Relaxed structures: Fm-3m Co2FeSi(111) on P-6m2 WC(10-10)

3 cells of Co2FeSi(111) on 5 of WC(10-10), with [10-1] along [1-213]; the film is strained by +3.1% and −1.6% in the plane and −0.8% along its normal. The learned potential PET-MAD placed the film on the substrate, for up to three pairs of terminations. DFT then relaxed up to 6 Å on each side of the interface, with the rest of the substrate held and the rest of the film rigid, and the same atoms of each slab alone.

The interface (25 C, 24 Co, 12 Fe, 12 Si and 25 W atoms), relaxed in r2SCAN+rVV10:
98
Lattice="2.8329 2.9049 0 -8.4986 5.8098 0 0 0 38.4" pbc="T T F"
W -2.835 2.905 7.069
W -0.002 2.905 7.069
W 2.83 2.904 7.069
W -5.668 5.809 7.069
W -2.835 5.809 7.069
C -1.42 1.452 7.795
C 1.413 1.452 7.795
C -4.253 4.357 7.795
C -1.42 4.357 7.795
C -4.253 7.262 7.795
W -0.001 1.452 9.5
W -5.667 4.357 9.5
W -2.834 4.357 9.5
W -0.001 4.357 9.5
W -5.667 7.262 9.5
C -1.421 2.905 10.356
C 1.411 2.905 10.356
C -7.087 5.81 10.356
C -4.254 5.81 10.356
C -1.422 5.81 10.356
W 0 0 12.03
W -2.833 2.905 12.03
W 0 2.905 12.03
W -5.666 5.81 12.03
W -2.833 5.81 12.03
C -1.416 1.452 12.869
C 1.416 1.452 12.869
C -4.249 4.357 12.869
C -1.416 4.357 12.869
C -4.249 7.262 12.869
W 0.002 1.458 14.548
W -5.673 4.345 14.54
W -2.832 4.358 14.547
W 0.007 4.37 14.547
W -5.672 7.258 14.544
C -4.244 2.906 15.391
C -1.396 2.92 15.376
C 1.428 2.902 15.395
C -7.093 5.811 15.381
C -4.268 5.793 15.368
W -5.679 5.777 17.031
W -2.819 2.908 17.06
W 0.006 2.92 17.068
W -2.853 5.795 17.067
W -5.667 8.709 17.082
C -4.281 7.232 17.69
C -1.429 1.456 17.792
C -1.368 4.413 17.841
C -4.24 4.348 17.905
C -7.07 7.216 17.946
Fe -0.417 1.845 19.333
Fe -4.278 2.928 19.279
Fe -5.225 7.016 19.274
Co 0.103 4.207 19.888
Co -3.757 5.179 19.912
Co -7.355 6.205 20.029
Si -2.139 3.583 20.724
Si 1.694 2.653 20.804
Si -5.9 4.502 20.768
Co -1.499 5.813 21.63
Co -0.53 1.981 21.654
Co -5.264 6.793 21.652
Fe 0.093 4.211 22.352
Fe -3.693 5.161 22.367
Fe -7.447 6.134 22.402
Co 1.673 2.583 23.203
Co -2.109 3.541 23.181
Co -5.884 4.498 23.2
Si -0.53 1.927 24.017
Si -1.475 5.786 24.006
Si -5.25 6.757 24.013
Co 0.102 4.167 24.804
Co -3.675 5.135 24.804
Co -7.452 6.104 24.804
Fe 1.676 2.553 25.604
Fe -2.101 3.521 25.604
Fe -5.878 4.49 25.604
Co -0.527 1.907 26.404
Co -1.472 5.781 26.404
Co -5.249 6.749 26.404
Si 0.102 4.167 27.203
Si -3.675 5.135 27.203
Si -7.452 6.104 27.203
Co 1.676 2.553 28.003
Co -2.101 3.521 28.003
Co -5.878 4.49 28.003
Fe -0.527 1.907 28.803
Fe -1.472 5.781 28.803
Fe -5.249 6.749 28.803
Co 0.102 4.167 29.603
Co -3.675 5.135 29.603
Co -7.452 6.104 29.603
Si 1.676 2.553 30.402
Si -2.101 3.521 30.402
Si -5.878 4.49 30.402
Co -0.527 1.907 31.202
Co -1.472 5.781 31.202
Co -5.249 6.749 31.202

The strained slab of Fm-3m Co2FeSi(111) alone (24 Co, 12 Fe and 12 Si atoms), relaxed in r2SCAN+rVV10:
48
Lattice="2.8329 2.9049 0 -8.4986 5.8098 0 0 0 25.6" pbc="T T F"
Fe -0.5 1.988 6.896
Fe -4.277 2.957 6.896
Fe -5.221 6.83 6.896
Co 0.128 4.241 7.69
Co -3.65 5.21 7.69
Co -7.427 6.178 7.69
Si 1.705 2.619 8.217
Si -2.072 3.587 8.217
Si -5.849 4.556 8.217
Co -0.496 1.974 9.207
Co -4.274 2.942 9.207
Co -5.218 6.815 9.207
Fe 0.137 4.211 10.007
Fe -3.64 5.179 10.007
Fe -7.417 6.147 10.007
Co 1.714 2.582 10.773
Co -2.063 3.55 10.773
Co -5.841 4.519 10.773
Si -0.486 1.93 11.592
Si -1.431 5.803 11.592
Si -5.208 6.772 11.592
Co 0.147 4.175 12.4
Co -3.63 5.144 12.4
Co -7.407 6.112 12.4
Fe 1.721 2.562 13.2
Fe -2.056 3.53 13.2
Fe -5.833 4.498 13.2
Co -0.482 1.916 14
Co -1.427 5.789 14
Co -5.204 6.757 14
Si 0.147 4.175 14.799
Si -3.63 5.144 14.799
Si -7.407 6.112 14.799
Co 1.721 2.562 15.599
Co -2.056 3.53 15.599
Co -5.833 4.498 15.599
Fe -0.482 1.916 16.399
Fe -1.427 5.789 16.399
Fe -5.204 6.757 16.399
Co 0.147 4.175 17.199
Co -3.63 5.144 17.199
Co -7.407 6.112 17.199
Si 1.721 2.562 17.998
Si -2.056 3.53 17.998
Si -5.833 4.498 17.998
Co -0.482 1.916 18.798
Co -1.427 5.789 18.798
Co -5.204 6.757 18.798

The interface (25 C, 24 Co, 12 Fe, 12 Si and 25 W atoms), relaxed in r2SCAN+rVV10:
98
Lattice="2.8329 2.9049 0 -8.4986 5.8098 0 0 0 38.4" pbc="T T F"
W -2.835 2.905 7.122
W -0.002 2.905 7.122
W 2.83 2.904 7.122
W -5.668 5.809 7.122
W -2.835 5.809 7.122
C -1.42 1.452 7.848
C 1.413 1.452 7.848
C -4.253 4.357 7.848
C -1.42 4.357 7.848
C -4.253 7.262 7.848
W -0.001 1.452 9.553
W -5.667 4.357 9.553
W -2.834 4.357 9.553
W -0.001 4.357 9.553
W -5.667 7.262 9.553
C -1.421 2.905 10.409
C 1.411 2.905 10.409
C -7.087 5.81 10.409
C -4.254 5.81 10.409
C -1.422 5.81 10.409
W 0 0 12.083
W -2.833 2.905 12.083
W 0 2.905 12.083
W -5.666 5.81 12.083
W -2.833 5.81 12.083
C -1.416 1.452 12.922
C 1.416 1.452 12.922
C -4.249 4.357 12.922
C -1.416 4.357 12.922
C -4.249 7.262 12.922
W 0.003 1.454 14.591
W -0.008 4.347 14.593
W -5.661 4.359 14.607
W -2.839 4.351 14.607
W -5.656 7.273 14.597
C -1.438 2.889 15.421
C 1.425 2.906 15.424
C -7.061 5.825 15.426
C -4.234 5.81 15.463
C -1.432 5.805 15.462
W 0.01 0.018 17.1
W -2.834 2.866 17.112
W 0.002 2.894 17.084
W -5.666 5.843 17.115
W -2.829 5.804 17.176
C -1.439 4.308 17.817
C -1.406 1.414 17.892
C 1.454 1.51 17.875
C -4.272 7.287 17.875
C -4.252 4.335 18.062
Co 1.34 2.902 19.309
Co -2.543 4.103 19.326
Co -5.965 4.714 19.335
Fe -5.488 7.089 19.683
Fe -0.936 2.295 19.751
Fe -4.518 3.207 20.013
Co -7.719 6.434 20.663
Co -0.195 4.455 20.773
Co -3.96 5.513 20.835
Si 1.408 2.854 21.527
Si -2.382 3.837 21.567
Si -6.169 4.837 21.564
Co -0.809 2.218 22.298
Co -5.529 7.078 22.3
Co -4.58 3.188 22.378
Fe -0.164 4.452 23.111
Fe -3.956 5.443 23.135
Fe -7.728 6.408 23.061
Co 1.409 2.831 23.92
Co -2.369 3.799 23.935
Co -6.158 4.781 23.935
Si -0.797 2.183 24.723
Si -4.574 3.151 24.723
Si -5.518 7.024 24.723
Co -0.167 4.442 25.523
Co -3.944 5.41 25.523
Co -7.721 6.379 25.523
Fe 1.407 2.828 26.323
Fe -2.37 3.796 26.323
Fe -6.148 4.765 26.323
Co -0.797 2.183 27.122
Co -4.574 3.151 27.122
Co -5.518 7.024 27.122
Si -0.167 4.442 27.922
Si -3.944 5.41 27.922
Si -7.721 6.379 27.922
Co 1.407 2.828 28.722
Co -2.37 3.796 28.722
Co -6.148 4.765 28.722
Fe -0.797 2.183 29.522
Fe -4.574 3.151 29.522
Fe -5.518 7.024 29.522
Co -0.167 4.442 30.322
Co -3.944 5.41 30.322
Co -7.721 6.379 30.322
Si 1.407 2.828 31.121
Si -2.37 3.796 31.121
Si -6.148 4.765 31.121

The strained slab of Fm-3m Co2FeSi(111) alone (24 Co, 12 Fe and 12 Si atoms), relaxed in r2SCAN+rVV10:
48
Lattice="2.8329 2.9049 0 -8.4986 5.8098 0 0 0 25.6" pbc="T T F"
Co 1.131 3.185 6.875
Co -2.647 4.153 6.875
Co -6.424 5.121 6.875
Fe -1.07 2.528 7.633
Fe -4.848 3.497 7.633
Fe -5.792 7.37 7.633
Co 0.508 0.897 8.375
Co -0.436 4.77 8.375
Co -4.214 5.738 8.375
Si 1.137 3.152 9.177
Si -2.64 4.12 9.177
Si -6.417 5.089 9.177
Co -1.064 2.505 10.017
Co -4.841 3.473 10.017
Co -5.785 7.347 10.017
Fe 0.514 0.876 10.775
Fe -0.431 4.749 10.775
Fe -4.208 5.717 10.775
Co 1.146 3.121 11.59
Co -2.631 4.09 11.59
Co -6.408 5.058 11.59
Si -1.055 2.47 12.4
Si -4.832 3.439 12.4
Si -5.777 7.312 12.4
Co 0.519 0.857 13.2
Co -0.426 4.73 13.2
Co -4.203 5.698 13.2
Fe 1.148 3.116 14
Fe -2.629 4.084 14
Fe -6.406 5.053 14
Co -1.055 2.47 14.799
Co -4.832 3.439 14.799
Co -5.777 7.312 14.799
Si 0.519 0.857 15.599
Si -0.426 4.73 15.599
Si -4.203 5.698 15.599
Co 1.148 3.116 16.399
Co -2.629 4.084 16.399
Co -6.406 5.053 16.399
Fe -1.055 2.47 17.199
Fe -4.832 3.439 17.199
Fe -5.777 7.312 17.199
Co 0.519 0.857 17.998
Co -0.426 4.73 17.998
Co -4.203 5.698 17.998
Si 1.148 3.116 18.798
Si -2.629 4.084 18.798
Si -6.406 5.053 18.798
